Relaxed surfaces of Pd5PbBi (Cm)

Miller indices refer to the conventional cell with roughly a = 9.2 Å, b = 4.0 Å, c = 6.7 Å, beta = 98.1°. A slab's termination, or an adsorbate's site, needn't be the most stable one. Unless it was free, the lattice is the bulk crystal's, which may come from another functional.

A (112) slab (3 Bi, 3 Pb and 15 Pd atoms), relaxed in RPBE with the first 7 atoms held:
21
Lattice="5.0024 0 0 -2.4424 10.5963 0 0 0 19.6317" pbc="T T F"
Bi 1.725 5.868 9.697
Pd 4.262 1.384 9.808
Pd 1.777 2.904 9.822
Pd -0.729 4.433 9.829
Pd -0.707 7.417 9.782
Pd 1.807 9.025 9.897
Pb -0.643 10.545 9.935
Pb 3.501 2.793 7.315
Bi -1.528 8.701 7.264
Pd 0.997 4.311 7.435
Pd 3.545 5.775 7.411
Pd 0.997 7.319 7.391
Pd 1.024 10.334 7.5
Pd 0.993 1.308 7.561
Pd 2.511 4.518 12.113
Pd 2.533 1.483 12.197
Bi -0.004 2.994 12.225
Pd 0.002 6.082 12.195
Pd 0.047 9.037 12.188
Pd 2.539 10.555 12.212
Pb 2.548 7.625 12.553

A (112) slab (3 Bi, 3 Pb and 15 Pd atoms), relaxed in RPBE with the first 13 atoms held:
21
Lattice="5.0024 0 0 -2.4424 10.5963 0 0 0 19.6317" pbc="T T F"
Pb 2.548 7.625 5.828
Pd 2.533 1.483 6.185
Bi -0.004 2.994 6.157
Pd 0.002 6.082 6.187
Pd 0.047 9.037 6.194
Pd 2.539 10.555 6.17
Pd 2.511 4.518 6.268
Pb -0.643 10.545 8.447
Pd 1.807 9.025 8.485
Pd 4.262 1.384 8.573
Pd 1.777 2.904 8.56
Pd -0.729 4.433 8.553
Pd -0.707 7.417 8.6
Bi 1.767 5.946 8.685
Pd 0.988 1.318 10.818
Pd 1 4.326 10.914
Pd 1.013 10.335 10.881
Pd 3.546 5.775 10.981
Pd 0.987 7.316 11.014
Pb 3.498 2.8 11.055
Bi -1.537 8.702 11.124

A (112) slab with O added as an adsorbate (3 Bi, 1 O, 3 Pb and 15 Pd atoms), relaxed in RPBE with the first 14 atoms held:
22
Lattice="5.0024 0 0 -2.4424 10.5963 0 0 0 19.6317" pbc="T T F"
Bi -1.528 8.701 6.014
Pb 3.501 2.793 6.065
Pd 0.997 7.319 6.141
Pd 0.997 4.311 6.185
Pd 3.545 5.775 6.161
Pd 0.993 1.308 6.311
Pd 1.024 10.334 6.25
Bi 1.725 5.868 8.447
Pd -0.707 7.417 8.532
Pd 4.262 1.384 8.558
Pd 1.777 2.904 8.572
Pd -0.729 4.433 8.579
Pd 1.807 9.025 8.647
Pb -0.643 10.545 8.685
Pd 2.616 4.496 10.87
Pd 0.128 6.055 10.921
Pd 2.566 1.493 10.967
Bi 0.106 3.061 10.984
Pd 0.106 8.997 10.98
Pd -2.357 10.502 11.017
Pb 2.68 7.501 11.327
O 0.908 10.548 12.122

A (112) slab with O added as an adsorbate (3 Bi, 1 O, 3 Pb and 15 Pd atoms), relaxed in RPBE with the first 14 atoms held:
22
Lattice="5.0024 0 0 -2.4424 10.5963 0 0 0 19.6317" pbc="T T F"
Bi -1.528 8.701 6.014
Pb 3.501 2.793 6.065
Pd 0.997 7.319 6.141
Pd 0.997 4.311 6.185
Pd 3.545 5.775 6.161
Pd 0.993 1.308 6.311
Pd 1.024 10.334 6.25
Bi 1.725 5.868 8.447
Pd -0.707 7.417 8.532
Pd 4.262 1.384 8.558
Pd 1.777 2.904 8.572
Pd -0.729 4.433 8.579
Pd 1.807 9.025 8.647
Pb -0.643 10.545 8.685
Pd 2.736 4.528 10.895
Pd 0.126 9.132 10.937
Pd -0.001 0.007 10.974
Pd 2.51 1.5 10.963
Bi 0.032 2.941 10.992
Pd 0.18 6.268 11.041
Pb 2.69 7.739 11.287
O 0.986 4.636 12.098

A (112) slab with OH added as an adsorbate (3 Bi, 1 H, 1 O, 3 Pb and 15 Pd atoms), relaxed in RPBE with the first 14 atoms held:
23
Lattice="5.0024 0 0 -2.4424 10.5963 0 0 0 19.6317" pbc="T T F"
Bi -1.528 8.701 6.014
Pb 3.501 2.793 6.065
Pd 0.997 7.319 6.141
Pd 0.997 4.311 6.185
Pd 3.545 5.775 6.161
Pd 0.993 1.308 6.311
Pd 1.024 10.334 6.25
Bi 1.725 5.868 8.447
Pd -0.707 7.417 8.532
Pd 4.262 1.384 8.558
Pd 1.777 2.904 8.572
Pd -0.729 4.433 8.579
Pd 1.807 9.025 8.647
Pb -0.643 10.545 8.685
Bi -0.069 3.016 10.927
Pd 2.444 4.489 10.853
Pd -0.059 6.012 10.946
Pd 0.129 8.913 10.906
Pd 2.644 1.389 10.979
Pd -2.34 10.346 11.053
Pb 2.55 7.502 11.315
O 1.255 0.789 12.61
H 1.721 0.127 13.152

A (112) slab with OH added as an adsorbate (3 Bi, 1 H, 1 O, 3 Pb and 15 Pd atoms), relaxed in RPBE with the first 13 atoms held:
23
Lattice="5.0024 0 0 -2.4424 10.5963 0 0 0 19.6317" pbc="T T F"
Pb 2.548 7.625 5.828
Pd 2.533 1.483 6.185
Bi -0.004 2.994 6.157
Pd 0.002 6.082 6.187
Pd 0.047 9.037 6.194
Pd 2.539 10.555 6.17
Pd 2.511 4.518 6.268
Pb -0.643 10.545 8.447
Pd 1.807 9.025 8.485
Pd 4.262 1.384 8.573
Pd 1.777 2.904 8.56
Pd -0.729 4.433 8.553
Pd -0.707 7.417 8.6
Bi 1.76 5.937 8.67
Pd 0.86 1.3 10.843
Pd 0.993 4.327 10.914
Pd 0.897 10.165 10.936
Pb 3.495 2.844 11.044
Pd 3.49 5.757 10.978
Pd 0.891 7.205 11.022
Bi -1.683 8.616 11.074
O 2.332 0.833 12.504
H 1.916 0.318 13.216
